Relaxed point defects in Ta3Hf2Si4 (Pnma)

Each is one defect in a periodic cell, named by the atoms that it adds and removes. Nearby atoms may have rearranged, and its site needn't be the most stable one. Unless it was free, the lattice is the bulk crystal's, which may come from another functional.

One Hf vacancy (Hf15Si32Ta24), relaxed in r2SCAN:
71
Lattice="-6.6366 0 6.8009 13.2732 0 0 0 12.9599 0" pbc="T T T"
Ta 7.722 3.245 0.029
Si 1.082 0.55 0.141
Ta 1.089 3.278 0.05
Si 7.759 0.502 0.25
Si 1.131 5.983 0.232
Si 7.78 5.987 0.246
Si 10.244 3.258 0.738
Si 3.58 3.249 0.77
Si 1.348 9.733 0.94
Si 7.984 9.731 0.948
Ta -1.088 1.615 1.195
Ta 5.521 1.603 1.165
Ta -1.082 4.881 1.178
Ta 5.575 4.872 1.181
Hf 3.285 7.7 1.172
Hf 9.919 7.692 1.173
Hf 9.956 11.74 1.164
Hf 3.284 11.761 1.182
Ta 2.224 1.59 2.213
Ta 8.93 1.61 2.18
Ta 2.232 4.885 2.226
Ta 8.868 4.868 2.227
Hf -0.031 7.698 2.223
Hf 6.607 7.699 2.233
Hf 6.61 11.74 2.224
Hf -0.024 11.755 2.221
Si -1.968 9.72 2.454
Si 4.666 9.731 2.457
Si 0.261 3.243 2.641
Si 6.893 3.165 2.663
Si -2.184 0.492 3.168
Si -2.189 5.982 3.157
Si 4.459 5.979 3.161
Si 4.598 0.559 3.269
Ta -2.245 3.248 3.377
Ta 4.385 3.254 3.367
Ta 2.233 9.721 3.429
Ta 8.878 9.715 3.425
Si 2.179 6.98 3.645
Si 8.811 6.967 3.648
Si 2.2 12.476 3.632
Si 8.825 12.476 3.64
Si -0.264 9.722 4.164
Si 6.367 9.738 4.168
Si 1.965 3.238 4.339
Si 8.544 3.154 4.35
Hf 0.02 1.221 4.577
Hf 6.65 5.23 4.583
Hf 0.023 5.264 4.575
Ta -2.243 8.08 4.577
Ta 4.394 8.085 4.573
Ta -2.229 11.351 4.572
Ta 4.375 11.355 4.583
Hf -3.32 1.23 5.636
Hf 3.331 1.225 5.629
Hf -3.301 5.244 5.617
Hf 3.348 5.256 5.629
Ta 1.07 8.081 5.63
Ta 7.71 8.09 5.628
Ta 7.733 11.349 5.632
Ta 1.084 11.364 5.624
Si 5.365 3.118 5.799
Si -1.359 3.234 5.861
Si -3.583 9.725 6.039
Si 3.047 9.717 6.039
Si 5.531 12.502 6.51
Si -1.142 6.966 6.561
Si 5.496 6.969 6.551
Si -1.143 12.461 6.562
Ta -1.084 9.72 6.777
Ta 5.55 9.716 6.777

One Ta vacancy (Hf16Si32Ta23), relaxed in r2SCAN:
71
Lattice="-6.6366 0 6.8009 13.2732 0 0 0 12.9599 0" pbc="T T T"
Ta 1.093 3.244 0.026
Ta 7.725 3.257 0.021
Si 7.813 6.127 0.104
Si 1.135 0.495 0.248
Si 7.771 0.478 0.231
Si 1.137 5.99 0.246
Si 10.224 3.247 0.759
Si 3.591 3.264 0.779
Si 7.967 9.623 0.886
Si 1.344 9.712 0.952
Ta 5.59 4.91 1.14
Ta -1.074 1.603 1.181
Ta 5.559 1.603 1.168
Ta -1.073 4.875 1.176
Hf 3.291 7.672 1.17
Hf 9.974 7.736 1.219
Hf 3.286 11.749 1.173
Hf 9.918 11.704 1.169
Ta 2.249 1.598 2.23
Ta 8.877 1.607 2.214
Ta 2.234 4.908 2.246
Ta 8.839 4.906 2.17
Hf -0.002 7.688 2.23
Hf 6.591 7.713 2.243
Hf -0.036 11.729 2.245
Hf 6.618 11.724 2.226
Si -1.934 9.723 2.497
Si 4.647 9.723 2.458
Si 0.274 3.241 2.634
Si 6.897 3.254 2.621
Si 4.441 5.99 3.129
Si -2.187 0.49 3.156
Si 4.463 0.477 3.163
Si -2.195 5.99 3.152
Ta -2.239 3.249 3.369
Ta 4.408 3.241 3.369
Ta 2.23 9.699 3.428
Ta 8.862 9.728 3.419
Si 8.797 6.97 3.632
Si 8.824 12.466 3.641
Si 2.18 12.445 3.653
Si 2.118 7.04 3.817
Si 6.366 9.729 4.165
Si 1.978 3.234 4.341
Si 8.604 3.26 4.328
Si -0.205 9.529 4.283
Hf 0.025 1.214 4.57
Hf 6.67 1.217 4.571
Hf 0.015 5.228 4.569
Hf 6.654 5.274 4.56
Ta -2.294 8.079 4.585
Ta 4.427 8.076 4.557
Ta -2.236 11.343 4.563
Ta 4.386 11.347 4.609
Hf -3.29 1.225 5.629
Hf 3.352 1.204 5.632
Hf 3.372 5.232 5.603
Hf -3.292 5.278 5.635
Ta 7.715 8.087 5.625
Ta 1.049 11.301 5.618
Ta 7.711 11.359 5.629
Si -1.352 3.249 5.856
Si 5.299 3.237 5.853
Si 2.975 9.596 6
Si -3.595 9.728 6.046
Si -1.058 7.05 6.515
Si 5.493 6.968 6.558
Si -1.14 12.451 6.558
Si 5.495 12.463 6.577
Ta -1.111 9.735 6.795
Ta 5.539 9.726 6.778

One Si vacancy (Hf16Si31Ta24), relaxed in r2SCAN:
71
Lattice="-6.6366 0 6.8009 13.2732 0 0 0 12.9599 0" pbc="T T T"
Ta 1.086 3.24 0.006
Ta 7.734 3.24 0.022
Si 1.142 0.5 0.247
Si 7.778 0.529 0.215
Si 1.142 5.98 0.247
Si 7.778 5.951 0.215
Si 3.596 3.24 0.75
Si 10.216 3.24 0.746
Si 1.346 9.72 0.945
Si 7.977 9.72 0.949
Ta -1.062 1.634 1.182
Ta 5.565 1.609 1.187
Ta -1.062 4.846 1.182
Ta 5.565 4.871 1.187
Hf 3.283 7.69 1.182
Hf 9.916 7.686 1.168
Hf 3.283 11.75 1.182
Hf 9.916 11.754 1.168
Ta 2.256 1.608 2.196
Ta 8.881 1.608 2.228
Ta 2.256 4.872 2.196
Ta 8.881 4.872 2.228
Hf -0.036 7.705 2.227
Hf 6.603 7.691 2.232
Hf -0.036 11.735 2.227
Hf 6.603 11.749 2.232
Si -1.981 9.72 2.459
Si 4.66 9.72 2.46
Si 6.898 3.24 2.646
Si 0.379 3.24 2.721
Si -2.165 0.5 3.155
Si 4.443 0.514 3.171
Si -2.165 5.98 3.155
Si 4.443 5.966 3.171
Ta -2.211 3.24 3.362
Ta 4.363 3.24 3.371
Ta 2.231 9.72 3.428
Ta 8.862 9.72 3.431
Si 8.817 6.969 3.644
Si 8.817 12.471 3.644
Si 2.163 6.941 3.658
Si 2.163 12.499 3.658
Si -0.275 9.72 4.169
Si 6.358 9.72 4.167
Si 8.621 3.24 4.34
Hf 0.042 1.207 4.561
Hf 6.672 1.222 4.571
Hf 0.042 5.273 4.561
Hf 6.672 5.258 4.571
Ta -2.247 8.077 4.579
Ta 4.386 8.076 4.579
Ta -2.247 11.363 4.579
Ta 4.386 11.364 4.579
Hf -3.278 1.222 5.625
Hf 3.336 1.242 5.621
Hf 3.336 5.238 5.621
Hf -3.278 5.258 5.625
Ta 1.074 8.085 5.628
Ta 7.703 8.078 5.627
Ta 1.074 11.355 5.628
Ta 7.703 11.362 5.627
Si -1.301 3.24 5.844
Si 5.272 3.24 5.84
Si -3.594 9.72 6.036
Si 3.046 9.72 6.039
Si -1.133 6.971 6.562
Si 5.49 6.955 6.561
Si -1.133 12.469 6.562
Si 5.49 12.485 6.561
Ta -1.094 9.72 6.777
Ta 5.544 9.72 6.779
